Relaxed surfaces of KLiY2Ge2S6 (P21/m)

Miller indices refer to the conventional cell with roughly a = 17.1 Å, b = 3.9 Å, c = 18.8 Å, beta = 114.8°. A slab's termination, or an adsorbate's site, needn't be the most stable one. Unless it was free, the lattice is the bulk crystal's, which may come from another functional.

A (21-1) slab (24 Ge, 12 K, 12 Li, 72 S and 24 Y atoms), relaxed in r2SCAN+rVV10 with the first 48 atoms held:
144
Lattice="18.8226 0 0 -8.77 17.0723 0 0 0 25.6702" pbc="T T F"
S 11.792 9.955 11.346
S 2.512 15.458 11.312
Y 2.343 6.819 11.382
Y 11.729 7.197 11.365
S 2.389 9.611 11.356
Li 11.732 1.778 11.458
S 11.955 4.403 11.514
Ge 2.753 13.024 11.462
S 2.813 4.086 11.641
Ge -6.411 13.792 11.561
S -5.954 16.123 11.728
Li 8.287 15.409 11.796
Li 3.363 1.603 11.932
S 17.603 0.889 12
S 8.837 12.926 12.087
Ge -0.761 3.22 12.168
S -0.305 12.609 12.214
Ge 8.897 3.988 12.267
Y 9.307 10.193 12.346
Li -0.082 15.234 12.271
S 9.137 1.554 12.416
S -0.142 7.057 12.383
S 9.261 7.402 12.373
Y -0.079 9.815 12.364
S 6.037 15.615 12.903
Y 15.104 1.263 12.991
K -3.099 6.879 13.176
K 6.323 7.085 13.178
Ge 6.611 12.62 13.214
S 15.905 3.81 13.311
S -2.634 10.036 13.333
S 6.759 10.178 13.322
Ge -2.534 12.485 13.337
S -2.456 15.727 13.317
Y 6.591 1.384 13.396
S 6.661 4.068 13.382
S 12.509 1.345 13.945
Ge 12.587 4.587 13.925
S 3.294 6.894 13.939
S 12.686 7.036 13.928
S 3.392 13.004 13.879
Y 3.461 15.689 13.865
Ge 3.442 4.452 14.047
S -5.853 13.262 13.95
K 3.73 9.988 14.084
K 13.152 10.193 14.085
Y -5.051 15.809 14.27
S 4.016 1.457 14.358
S 3.838 9.17 7.428
S 13.32 9.647 7.501
Y 13.176 7.128 7.948
S 3.73 15.381 7.939
S 13.682 4.449 8.008
Y 3.738 6.652 7.971
Ge 3.9 13.122 8.092
S 4.278 3.999 8.182
Ge -5.095 13.856 8.196
S -4.639 16.03 8.241
Li 13.02 2.137 8.442
S 0.569 1.043 8.56
Li 4.237 1.545 8.636
Li 10.024 15.293 8.723
S 1.37 6.973 8.835
S 10.819 7.417 8.804
Y 1.69 9.745 8.838
Y 11.112 10.23 8.845
S 1.446 12.494 8.787
S 10.7 12.941 8.814
Ge 0.782 3.238 8.864
S 10.768 1.692 9.044
Li 1.493 15.103 9.062
Ge 10.541 4.005 9.174
S 7.719 15.609 9.374
K -1.509 6.852 9.533
K 7.929 7.072 9.464
Y 16.872 1.121 9.558
S -0.889 9.958 9.733
S 8.541 10.141 9.706
Ge 8.451 12.578 9.653
Ge -0.779 12.395 9.795
S -0.819 15.756 9.827
S -1.384 3.752 9.871
S 8.238 4.008 9.934
Y 8.3 1.283 9.979
K 5.42 9.967 10.072
K -3.971 10.186 10.208
Y 5.109 15.62 10.201
Ge 14.235 4.585 10.27
S 4.883 6.853 10.294
S 14.285 7.068 10.315
S 4.905 12.948 10.331
S 14.231 1.311 10.363
Ge 4.999 4.352 10.397
S -4.341 13.225 10.421
Y -3.387 15.759 10.631
S 5.621 1.401 10.769
S 0.9 15.535 14.926
Y 10.1 7.284 15.027
S 0.746 9.754 14.987
S 10.139 10.084 14.981
S 10.442 4.475 15.066
Y 0.736 6.933 15.061
S 1.298 4.177 15.233
Ge 1.142 13.072 15.213
Ge 10.831 13.758 15.301
Li 6.676 15.519 15.296
S -7.546 16.163 15.313
Li 9.9 1.923 15.536
Li -1.767 15.209 15.549
S 15.876 1.06 15.624
S 7.187 12.972 15.553
Li 1.678 1.669 15.748
Ge 16.189 3.433 15.712
S -1.92 12.665 15.669
Ge 7.114 4.063 15.796
Y -1.804 9.849 15.781
Y 7.558 10.18 15.769
S 7.408 1.627 15.972
S -1.727 7.279 16.005
S 7.681 7.591 16.017
Y 13.295 1.414 16.428
Ge 4.908 12.647 16.39
S 4.489 15.746 16.412
S 13.94 4 16.606
Ge -4.198 12.551 16.558
Y 4.834 1.524 16.848
S 4.878 4.177 16.821
S -3.932 15.816 16.799
S -4.243 10.29 16.942
S 5.106 10.39 16.903
K 14.348 7.013 17.125
K 4.99 7.205 17.225
Ge 11.356 4.775 17.306
Y 2.054 15.741 17.25
Ge 2.233 4.664 17.432
S 11.315 7.042 17.443
S 1.95 6.93 17.471
S 1.691 13.15 17.501
S 11.464 13.362 17.524
S 10.965 1.223 17.647
Y -6.42 15.837 17.606
K 2.1 10.065 17.843
K 11.524 10.224 17.811
S 2.508 1.299 18.065

A (101) slab (16 Ge, 8 K, 8 Li, 48 S and 16 Y atoms), relaxed in r2SCAN+rVV10 with the first 70 atoms held:
96
Lattice="3.8771 0 0 0 30.2906 0 0 0 38.816" pbc="T T F"
Li 0.969 1.044 12.43
S 2.908 21.852 12.496
S 2.908 11.51 12.666
Y 2.908 16.994 13.036
S 2.908 2.465 13.173
S 0.969 8.582 13.691
K 0.969 23.962 13.761
Ge 0.969 13.915 13.855
S 0.969 18.647 13.896
S 0.969 29.433 14.144
Y 0.969 4.108 14.225
Y 2.908 10.061 14.926
S 2.908 15.026 15.006
Ge 2.908 0.253 15.296
S 2.908 25.812 15.255
K 2.908 20.497 15.39
S 2.908 5.587 15.46
S 0.969 11.704 15.978
Y 0.969 27.465 16.115
S 0.969 2.658 16.485
Li 2.908 13.125 16.721
S 0.969 22.607 16.655
Li 0.969 7.079 16.769
S 2.908 29.033 17.223
Ge 2.908 3.996 17.323
S 2.908 8.776 17.351
Ge 0.969 17.049 17.445
Y 2.908 24.314 17.572
S 2.908 18.601 17.814
Y 0.969 10.441 18.407
S 0.969 25.933 18.449
Ge 0.969 21.318 18.739
K 0.969 0.65 18.77
S 0.969 5.803 19.074
S 2.908 12.184 19.165
S 0.969 16.152 19.651
S 2.908 22.533 19.742
K 2.908 27.687 20.046
Ge 2.908 7.019 20.077
S 2.908 2.403 20.367
Y 2.908 17.896 20.409
S 0.969 9.736 21.002
Y 0.969 4.023 21.244
Ge 2.908 11.288 21.371
S 0.969 19.561 21.465
Ge 0.969 24.341 21.492
S 0.969 29.594 21.593
Li 2.908 21.257 22.047
Li 0.969 15.212 22.095
S 2.908 5.73 22.161
S 2.908 25.678 22.331
Y 2.908 0.872 22.701
S 2.908 16.633 22.838
K 0.969 7.84 23.426
S 0.969 22.75 23.356
Ge 0.969 28.083 23.52
S 0.969 2.525 23.561
S 0.969 13.311 23.81
Y 0.969 18.276 23.89
Y 2.908 24.229 24.591
S 2.908 29.194 24.672
S 2.908 9.689 24.92
Ge 2.908 14.422 24.961
K 2.908 4.374 25.055
S 2.908 19.755 25.125
S 0.969 25.872 25.643
Y 0.969 11.343 25.78
S 0.969 16.827 26.15
S 0.969 6.485 26.32
Li 2.908 27.293 26.386
Ge 0.969 2.981 7.857
S 2.908 4.51 8.176
K 0.969 16.665 9.314
S 0.969 21.796 9.429
S 0.969 2.099 10.067
Ge 2.908 22.993 10.358
Y 2.908 3.848 10.74
S 2.908 18.497 10.653
Y 0.969 20.125 11.578
S 0.969 5.49 11.895
Ge 0.969 10.181 11.874
S 0.969 15.412 11.966
Li 2.908 6.821 12.886
Li 0.969 21.516 25.93
S 2.908 12.925 26.85
Ge 2.908 18.155 26.942
S 2.908 22.846 26.92
Y 2.908 8.211 27.238
Y 0.969 24.489 28.076
S 0.969 9.84 28.163
Ge 0.969 5.344 28.458
S 2.908 26.238 28.749
S 2.908 6.54 29.387
K 2.908 11.672 29.502
S 0.969 23.826 30.639
Ge 2.908 25.355 30.959

A (101) slab (24 Ge, 12 K, 12 Li, 72 S and 24 Y atoms), relaxed in r2SCAN+rVV10 with the first 70 atoms held:
144
Lattice="3.8771 0 0 0 30.2906 0 0 0 48.4812" pbc="T T F"
Ge 2.908 3.996 17.323
S 2.908 8.776 17.351
Ge 0.969 17.049 17.445
Y 2.908 24.314 17.572
S 2.908 18.601 17.814
Y 0.969 10.441 18.407
S 0.969 25.933 18.449
Ge 0.969 21.318 18.739
K 0.969 0.65 18.77
S 0.969 5.803 19.074
S 2.908 12.184 19.165
S 0.969 16.152 19.651
S 2.908 22.533 19.742
K 2.908 27.687 20.046
Ge 2.908 7.019 20.077
S 2.908 2.403 20.367
Y 2.908 17.896 20.409
S 0.969 9.736 21.002
Y 0.969 4.023 21.244
Ge 2.908 11.288 21.371
S 0.969 19.561 21.465
Ge 0.969 24.341 21.492
S 0.969 29.594 21.593
Li 2.908 21.257 22.047
Li 0.969 15.212 22.095
S 2.908 5.73 22.161
S 2.908 25.678 22.331
Y 2.908 0.872 22.701
S 2.908 16.633 22.838
K 0.969 7.84 23.426
S 0.969 22.75 23.356
Ge 0.969 28.083 23.52
S 0.969 2.525 23.561
S 0.969 13.311 23.81
Y 0.969 18.276 23.89
Y 2.908 24.229 24.591
S 2.908 29.194 24.672
S 2.908 9.689 24.92
Ge 2.908 14.422 24.961
K 2.908 4.374 25.055
S 2.908 19.755 25.125
S 0.969 25.872 25.643
Y 0.969 11.343 25.78
S 0.969 16.827 26.15
S 0.969 6.485 26.32
Li 0.969 21.248 26.434
Li 2.908 27.293 26.386
S 2.908 12.911 26.888
Ge 2.908 18.165 26.989
S 2.908 22.944 27.016
Ge 0.969 0.927 27.11
Y 2.908 8.192 27.237
S 2.908 2.479 27.479
S 0.969 9.811 28.115
Y 0.969 24.609 28.073
Ge 0.969 5.195 28.404
K 0.969 14.818 28.435
S 0.969 19.972 28.739
S 2.908 26.353 28.83
S 0.969 0.03 29.317
S 2.908 6.411 29.407
K 2.908 11.565 29.711
Ge 2.908 21.188 29.742
S 2.908 16.572 30.032
Y 2.908 1.773 30.074
S 0.969 23.904 30.668
Y 0.969 18.191 30.91
Ge 2.908 25.456 31.036
S 0.969 3.439 31.131
Ge 0.969 8.218 31.158
Ge 0.969 3.016 7.873
S 2.908 4.545 8.189
K 0.969 16.675 9.225
S 0.969 21.749 9.436
S 0.969 2.136 10.083
Ge 2.908 22.933 10.377
S 2.908 18.441 10.634
Y 2.908 3.894 10.753
Y 0.969 20.054 11.58
S 0.969 5.502 11.929
Ge 0.969 10.031 11.871
S 0.969 15.357 11.855
Li 0.969 1.096 12.432
S 2.908 21.784 12.502
S 2.908 11.418 12.563
Li 2.908 6.809 13.008
Y 2.908 16.878 13.005
S 2.908 2.477 13.19
K 0.969 24.037 13.631
Ge 0.969 13.847 13.695
S 0.969 8.58 13.799
S 0.969 18.564 13.874
Y 0.969 4.065 14.229
S 0.969 29.463 14.182
Y 2.908 10.126 14.945
S 2.908 14.923 14.911
S 2.908 25.798 15.239
Ge 2.908 0.269 15.319
S 2.908 5.601 15.444
K 2.908 20.454 15.374
S 0.969 11.73 15.992
Y 0.969 27.475 16.112
S 0.969 2.661 16.523
S 0.969 22.603 16.639
Li 2.908 13.16 16.71
Li 0.969 7.091 16.777
S 2.908 29.018 17.238
S 0.969 13.487 31.243
Li 2.908 5.123 31.704
S 2.908 19.902 31.842
Li 0.969 29.345 31.771
S 2.908 9.553 31.958
Y 2.908 15.03 32.369
S 2.908 0.485 32.489
S 0.969 6.614 33.038
K 0.969 22.051 33.107
Ge 0.969 11.946 33.162
S 0.969 16.707 33.242
Y 0.969 2.089 33.537
S 0.969 27.582 33.57
Y 2.908 8.149 34.253
S 2.908 13.042 34.299
S 2.908 23.941 34.608
S 2.908 3.635 34.682
Ge 2.908 28.658 34.786
K 2.908 18.468 34.851
S 0.969 9.738 35.292
Li 0.969 5.405 35.473
Y 0.969 25.628 35.476
S 0.969 0.797 35.918
Li 2.908 11.118 36.049
S 0.969 20.721 35.979
Ge 2.908 2.183 36.61
S 2.908 6.712 36.552
S 2.908 27.148 36.626
Y 2.908 22.451 36.902
Y 0.969 8.321 37.728
S 0.969 24.064 37.848
Ge 0.969 19.573 38.104
S 2.908 10.079 38.398
S 2.908 20.756 39.045
K 2.908 25.831 39.256
S 0.969 7.67 40.292
Ge 2.908 9.198 40.608

A (21-1) slab (24 Ge, 12 K, 12 Li, 72 S and 24 Y atoms), relaxed in r2SCAN+rVV10 with the first 48 atoms held:
144
Lattice="18.8226 0 0 -8.77 17.0723 0 0 0 25.6876" pbc="T T F"
S 3.392 13.004 11.326
Y 3.461 15.689 11.312
S 12.509 1.345 11.392
Ge 12.587 4.587 11.372
S 3.294 6.894 11.386
S 12.686 7.036 11.375
S -5.853 13.262 11.397
Ge 3.442 4.452 11.494
K 3.73 9.988 11.531
K 13.152 10.193 11.532
Y -5.051 15.809 11.717
S 4.016 1.457 11.805
Y 10.132 7.257 12.344
S 0.792 9.671 12.335
S 10.194 10.015 12.325
S 0.915 15.518 12.292
Li 10.135 1.838 12.437
Y 0.746 6.879 12.362
Ge 1.155 13.084 12.442
S 10.358 4.463 12.494
Ge 10.814 13.852 12.54
S 1.216 4.146 12.621
S -7.551 16.183 12.708
Li 6.689 15.469 12.776
Li 1.766 1.663 12.912
S 16.006 0.949 12.98
Ge 16.464 3.28 13.147
S 7.24 12.986 13.067
Ge 7.3 4.048 13.246
S -1.902 12.669 13.194
Y -1.677 9.875 13.343
Y 7.71 10.253 13.326
Li -1.679 15.294 13.25
S 7.54 1.614 13.396
S -1.739 7.117 13.362
S 7.664 7.462 13.352
S 4.439 15.675 13.883
Y 13.507 1.323 13.971
K 14.126 6.939 14.156
K 4.725 7.145 14.157
Ge 5.014 12.68 14.193
S 14.308 3.87 14.29
S -4.231 10.096 14.312
S 5.162 10.238 14.302
Ge -4.131 12.545 14.316
S -4.054 15.787 14.296
Y 4.994 1.444 14.375
S 5.064 4.128 14.361
K 5.219 10.012 7.628
S 14.232 6.905 7.71
K -4.15 10.142 7.656
S 4.882 13.109 7.69
S 4.895 6.795 7.756
S 13.889 1.192 7.916
Ge 14.179 4.658 7.975
S -4.114 13.235 8.023
Y 4.827 15.7 7.988
Ge 5.101 4.558 8.135
S 5.659 1.247 8.223
Y -3.565 15.789 8.384
S 2.362 9.553 8.612
S 11.798 9.895 8.632
Ge 2.823 13.034 8.827
S 2.392 15.474 8.823
Y 2.474 6.93 8.907
Y 11.831 7.281 8.901
Ge -6.248 13.656 8.947
S 12.016 4.462 8.984
Li 11.764 1.836 9.098
S 2.924 4.145 9.092
S -5.989 16.082 9.161
Li 3.508 1.605 9.314
S 17.699 0.967 9.598
Ge -0.863 3.151 9.723
S -0.05 7.101 9.773
S 9.345 7.509 9.771
S -0.329 12.573 9.768
S 8.938 12.97 9.783
Li 8.58 15.404 9.831
Y 0.078 9.857 9.854
Y 9.491 10.296 9.853
S 9.242 1.737 10.016
Ge 8.972 4 10.037
Li 0.028 15.005 10.08
Y 15.078 1.272 10.302
S 6.069 15.614 10.319
K -3.003 6.922 10.463
K 6.419 7.152 10.469
S 15.818 3.843 10.644
S 6.863 10.174 10.646
Ge -2.479 12.447 10.631
Ge 6.745 12.625 10.576
Y 6.645 1.414 10.671
S 6.624 4.113 10.737
S -2.567 9.982 10.65
S -2.423 15.713 10.74
S 10.878 1.42 14.948
S 1.592 6.958 15.041
S 11.022 7.151 15.037
S 1.831 13.02 14.95
S 11.46 13.289 15.044
Y 1.811 15.718 15.017
Ge 1.71 4.508 15.111
Ge 10.935 4.686 15.056
K 2.037 9.98 15.218
K 11.459 10.21 15.225
S 2.387 1.518 15.369
Y -6.622 15.86 15.385
Li 8.427 2.127 15.607
Ge -0.517 13.133 15.651
S -0.786 15.396 15.671
Y -1.036 6.837 15.835
Y 8.378 7.275 15.834
Li -0.125 1.728 15.857
S -0.483 4.163 15.905
S 8.785 4.559 15.92
S -0.89 9.623 15.916
S 8.505 10.031 15.914
Ge 9.319 13.981 15.964
S 9.579 16.165 16.089
Li 4.948 15.528 16.374
S 14.445 1.05 16.527
S 5.531 12.988 16.596
Li -3.309 15.296 16.589
Ge 14.703 3.476 16.741
S -3.56 12.67 16.703
Y -3.376 9.852 16.787
Y 5.981 10.203 16.781
S 6.063 1.658 16.865
Ge 5.633 4.098 16.861
S -3.343 7.238 17.056
S 6.093 7.58 17.075
Y 12.02 1.343 17.304
S 2.797 15.885 17.465
Ge 3.354 12.575 17.553
Y 3.628 1.433 17.7
S 12.57 3.897 17.665
Ge -5.724 12.474 17.713
S -5.434 15.94 17.771
S 3.561 10.337 17.931
S 3.573 4.023 17.997
K 12.606 6.99 18.031
S 13.046 10.227 17.978
K 3.236 7.121 18.06

A (31-2) slab (32 Ge, 16 K, 16 Li, 96 S and 32 Y atoms), relaxed in r2SCAN+rVV10 with the first 74 atoms held:
192
Lattice="19.8121 0 0 9.5028 17.9769 0 0 0 28.1482" pbc="T T F"
Y 7.659 6.775 11.84
S 11.547 11.912 11.782
Li 16.724 2.378 12.142
S 5.251 5.459 12.123
Ge 8.714 10.368 12.112
S 7.7 13.68 12.074
S 12.796 15.452 12.135
S 4.19 1.339 12.193
S 19.201 3.226 12.181
Ge 21.442 4.031 12.19
S 6.553 9.233 12.336
Y 10.301 14.332 12.269
K 23.408 8.025 12.418
K 24.96 12.025 12.543
S 22.003 10.817 12.625
Y 18.255 5.718 12.692
S 14.864 0.735 12.769
S 15.76 4.599 12.826
Ge 19.842 9.682 12.849
S 23.305 14.591 12.838
Ge 26.926 16.019 12.771
S 9.355 16.825 12.781
Li 11.832 17.673 12.819
S 20.856 6.371 12.887
Y 20.897 13.275 13.121
S 17.009 8.139 13.179
Y 14.517 7 13.326
Y 22.25 17.006 13.374
Ge 13.471 2.684 13.527
S 12.168 5.726 13.596
S 18.604 11.724 13.584
S 19.821 15.661 13.671
Li 16.229 10.596 13.753
Ge 16.695 14.249 13.846
S 11.442 1.366 13.901
S 13.078 9.259 13.872
K 8.554 0.167 13.994
S 6.853 2.781 14.247
K 9.74 3.98 14.154
Ge 11.103 7.875 14.303
S 14.72 12.865 14.276
Li 11.568 11.528 14.395
S 7.976 6.463 14.477
Ge 4.824 1.463 14.621
S 9.193 10.4 14.564
S 15.629 16.397 14.552
Y 5.547 5.118 14.774
Y 13.281 15.124 14.822
Y 6.9 8.848 15.027
S 10.789 13.985 14.969
Li 15.965 4.451 15.329
S 4.492 7.533 15.31
Ge 7.955 12.442 15.299
S 26.753 15.753 15.262
S 12.038 17.525 15.322
S 3.431 3.412 15.38
S 18.442 5.299 15.368
Ge 20.683 6.105 15.377
S 25.607 11.307 15.523
Y 9.542 16.406 15.456
K 22.65 10.099 15.605
K 24.201 14.099 15.73
S 21.244 12.89 15.812
Y 17.496 7.792 15.879
Ge 16.665 0.116 15.958
S 18.905 0.921 15.968
Li 1.571 1.769 16.006
S 14.105 2.808 15.956
S 15.001 6.672 16.013
Ge 19.083 11.756 16.036
S 22.547 16.665 16.025
S 20.098 8.444 16.074
Y 20.138 15.349 16.308
S 16.25 10.212 16.366
K 20.719 17.625 7.551
S 15.879 8.69 7.936
S 17.849 16.475 7.857
S 9.803 2.4 8.022
Ge 11.757 3.905 7.953
S 10.689 6.05 8.121
S 17.119 12.662 8.251
Li 13.719 8.01 8.401
Y 14.927 10.953 8.545
Ge 16.13 14.916 8.506
Y 7.126 0.728 8.617
S 12.387 9.908 8.668
S 19.969 1.198 8.817
S 6.156 3.243 8.811
Y 8.484 4.613 8.757
Ge 2.21 1.989 9.011
K 4.405 5.824 9.02
Ge 9.546 8.162 8.98
K 5.924 9.933 8.995
S 13.53 13.356 8.951
S 7.348 7.067 9.115
S 8.556 11.491 9.136
Y 11.134 12.145 9.202
S 14.438 17.375 9.206
Li 17.438 0.262 9.348
S 22.701 8.661 9.373
S 24.016 12.423 9.495
Ge 7.941 13.724 9.547
Y 18.957 3.572 9.631
S 10.152 14.667 9.568
Li 12.661 15.544 9.579
S 16.53 2.502 9.66
S 21.579 4.269 9.742
Ge 20.659 7.74 9.78
S 25.138 16.645 9.754
S 17.745 5.945 9.999
Li 17.003 8.468 9.998
Y 21.781 11.168 10.02
S 12.787 3.771 10.147
Y 15.332 4.811 10.239
Ge 14.274 0.483 10.303
Y 23.19 14.802 10.264
S 19.433 9.66 10.397
S 20.726 13.543 10.412
Ge 17.49 12.351 10.552
S 21.739 17.112 10.622
S 13.866 7.09 10.7
K 18.923 15.953 10.721
K 10.609 1.823 10.962
S 7.685 0.675 11.128
Ge 11.824 5.865 11.102
Li 12.391 9.5 11.127
S 15.589 10.893 11.129
S 8.744 4.344 11.313
S 16.331 14.495 11.266
S 9.967 8.271 11.382
Ge 15.06 17.302 11.466
Y 6.291 3.022 11.564
Y 14.047 13.071 11.582
Y 12.004 1.125 16.584
Y 13.75 9.053 16.566
Ge 12.737 4.822 16.682
S 17.831 13.852 16.766
S 19.054 17.78 16.836
S 11.466 7.629 16.882
S 10.609 3.472 17.021
S 12.208 11.231 17.02
Li 15.406 12.623 17.022
Ge 15.974 16.259 17.046
K 7.686 2.324 17.186
K 8.874 6.171 17.427
S 13.932 15.034 17.448
S 6.058 5.012 17.527
Ge 10.307 9.773 17.596
S 7.072 8.581 17.737
Ge 4.021 3.664 17.846
S 8.365 12.464 17.751
Y 4.608 7.322 17.884
Y 12.466 17.313 17.909
S 5.508 0.376 18.002
Y 6.017 10.956 18.128
S 10.052 16.179 18.149
Li 10.795 13.656 18.15
S 22.472 5.479 18.394
Ge 26.95 14.384 18.368
S 26.031 17.855 18.406
Y 19.15 0.575 18.517
S 1.765 1.644 18.488
Li 15.137 6.58 18.569
S 17.645 7.457 18.58
Ge 19.857 8.4 18.601
S 23.594 9.701 18.653
Li 20.669 3.885 18.801
S 24.908 13.463 18.775
S 13.36 4.749 18.942
Y 16.664 9.979 18.946
S 19.242 10.633 19.012
S 20.449 15.057 19.034
Ge 16.084 2.158 19.138
K 23.392 16.3 19.128
S 14.267 8.768 19.197
K 21.873 12.191 19.153
Ge 18.251 13.962 19.168
S 12.139 0.904 19.337
S 18.137 2.949 19.332
Y 19.314 17.511 19.391
Y 11.169 3.419 19.532
S 15.41 12.216 19.48
Ge 11.667 7.208 19.642
Y 12.87 11.171 19.603
Li 14.078 14.114 19.748
S 10.678 9.462 19.897
S 17.108 16.074 20.027
S 8.491 1.747 20.126
Ge 6.538 0.242 20.195
S 11.918 13.433 20.213
S 9.948 5.649 20.291
K 7.079 4.499 20.597

A (210) slab (32 Ge, 16 K, 16 Li, 96 S and 32 Y atoms), relaxed in r2SCAN+rVV10 with the first 96 atoms held:
192
Lattice="18.7974 0 0 7.1823 17.3984 0 0 0 31.3587" pbc="T T F"
S 13.873 7.324 12.241
Li 21.256 11.677 12.239
S 17.326 16.06 12.222
S 1.576 2.396 12.529
Ge 16.16 6.54 12.631
Li 7.669 15.287 12.607
Ge 19.504 15.053 12.723
S 7.003 6.267 12.767
S 10.181 14.845 12.827
S 19.147 5.928 12.936
K 14.713 10.254 12.947
K 11.304 1.469 12.99
S 5.33 10.005 13.071
Y 12.882 14.239 13.129
Ge 3.48 1.115 13.166
Y 9.646 5.42 13.189
Ge 7.653 9.307 13.419
S 17.611 9.424 13.361
S 22.412 13.769 13.363
S 14.176 0.48 13.483
Y 2.682 4.644 13.575
S 12.122 4.331 13.731
S 15.396 13.151 13.671
Y 20.016 8.356 13.892
Y 5.964 12.499 13.995
S 10.584 7.703 14.217
S 13.858 16.524 14.157
Y 23.297 16.211 14.313
S 4.621 2.976 14.405
S 3.567 7.086 14.525
S 8.369 11.43 14.527
Ge 18.327 11.548 14.469
Ge 15.317 2.341 14.722
Y 16.334 15.434 14.699
Y 13.098 6.616 14.759
S 20.649 10.849 14.817
K 7.494 1.987 14.898
K 11.267 10.6 14.941
S 6.832 14.926 14.952
S 15.799 6.009 15.061
S 18.977 14.588 15.121
Ge 6.476 5.801 15.164
Li 18.311 5.568 15.281
Ge 9.82 14.314 15.257
S 17.221 1.06 15.359
Li 4.723 9.177 15.649
S 12.107 13.53 15.647
S 10.144 0.39 15.693
S 8.653 4.794 15.666
S 13.873 9.052 15.711
Li 21.256 13.405 15.71
S 20.374 4.124 15.999
Ge 16.16 8.268 16.102
Li 7.669 17.015 16.078
S 7.003 7.995 16.238
Ge 19.504 16.781 16.194
S 10.181 16.573 16.298
S 19.147 7.656 16.406
K 14.713 11.982 16.418
K 11.304 3.197 16.461
S 5.33 11.733 16.542
Ge 3.48 2.843 16.637
Y 12.882 15.967 16.6
Y 9.646 7.148 16.659
S 17.611 11.152 16.831
S 22.412 15.497 16.834
Ge 7.653 11.035 16.89
S 14.176 2.208 16.953
Y 2.682 6.372 17.046
S 15.396 14.879 17.141
S 12.122 6.059 17.202
Y 20.016 10.084 17.363
Y 5.964 14.227 17.466
S 6.676 0.854 17.628
S 10.584 9.431 17.688
Y 16.115 0.54 17.784
S 4.621 4.704 17.876
Ge 18.327 13.276 17.94
S 22.365 8.814 17.996
S 8.369 13.158 17.998
Ge 15.317 4.069 18.192
Y 13.098 8.344 18.23
Y 16.334 17.162 18.17
S 20.649 12.577 18.288
K 7.494 3.716 18.368
K 11.267 12.328 18.411
S 25.63 16.654 18.423
S 15.799 7.737 18.532
Ge 6.476 7.529 18.635
S 18.977 16.316 18.592
Ge 9.82 16.042 18.728
S 17.221 2.788 18.83
Li 18.311 7.296 18.751
S 8.653 6.522 19.136
Li 4.723 10.905 19.12
S 12.107 15.258 19.118
Ge 22.964 16.503 8.034
Ge 9.794 11.016 8.545
S 24.563 15.081 8.479
S 11.875 10.191 8.58
S 8.379 1.41 8.701
Ge 6.312 2.327 8.658
K 14.797 8.587 9.159
S 19.335 4.228 9.304
K 18.516 17.168 9.34
Li 5.109 5.987 9.429
S 6.956 4.487 9.498
S 10.155 13.142 9.521
Li 7.823 14.064 9.454
S 5.491 8.248 9.722
Y 12.914 12.373 9.834
Y 9.606 3.535 9.882
S 17.649 7.859 9.939
S 21.542 16.337 9.932
S 15.36 11.46 10.04
S 22.456 12.041 10.004
S 12.046 2.637 10.107
Y 2.606 3.042 10.265
Ge 7.635 7.641 10.315
Y 19.823 6.57 10.481
Y 5.771 10.757 10.596
S 13.898 14.678 10.646
S 10.603 5.864 10.689
Y 23.244 14.39 10.803
S 4.684 1.487 10.857
S 8.371 9.82 11.014
Ge 18.449 9.776 10.968
S 3.552 5.349 11.059
Li 18.012 3.925 11.347
K 11.276 8.757 11.34
Y 16.354 13.561 11.31
K 7.428 0.12 11.353
Ge 15.468 0.719 11.378
Y 13.082 4.767 11.359
S 20.783 8.932 11.391
S 6.852 13.176 11.467
S 15.695 4.375 11.721
Ge 6.409 4 11.843
S 18.958 12.984 11.823
S 24.448 16.696 11.928
Ge 9.762 12.598 11.961
Li 4.338 7.729 12.124
S 12.083 11.752 12.24
S 8.637 3.005 12.268
S 10.16 2.18 19.09
S 13.897 10.83 19.119
Li 21.642 14.853 19.235
S 20.329 5.886 19.431
Ge 16.218 9.985 19.397
Ge 12.388 1.184 19.516
S 7.021 9.598 19.536
S 3.102 0.809 19.638
S 19.128 9.407 19.892
Y 5.716 0.417 20
Li 0.785 1.259 20.012
Ge 3.33 4.465 19.981
K 11.369 5.064 20.006
Y 9.625 9.021 20.049
S 23.994 13.651 19.968
K 14.704 13.825 20.019
S 17.609 12.762 20.345
S 22.428 17.233 20.3
Ge 7.53 12.806 20.391
S 14.114 3.697 20.502
Y 21.533 8.193 20.556
S 12.082 7.904 20.713
S 15.376 16.719 20.669
Y 20.209 11.826 20.762
Y 24.954 16.013 20.878
Ge 18.344 14.942 21.044
Y 16.191 2.142 21.094
S 6.751 2.547 21.252
S 10.619 11.122 21.319
S 4.438 6.245 21.427
S 22.321 10.541 21.354
S 8.331 14.723 21.419
Y 9.192 1.649 21.476
Y 13.066 10.21 21.524
S 20.489 14.334 21.637
S 15.824 9.44 21.837
S 11.841 0.697 21.861
Li 18.157 8.518 21.905
Li 20.87 16.596 21.93
K 7.463 5.415 22.019
S 18.26 0.957 22.054
K 11.183 13.996 22.2
Ge 12.485 2.857 22.701
S 10.418 3.774 22.658
Ge 16.186 11.566 22.814
S 14.105 12.392 22.778
S 20.215 7.502 22.88
Ge 3.016 6.08 23.325
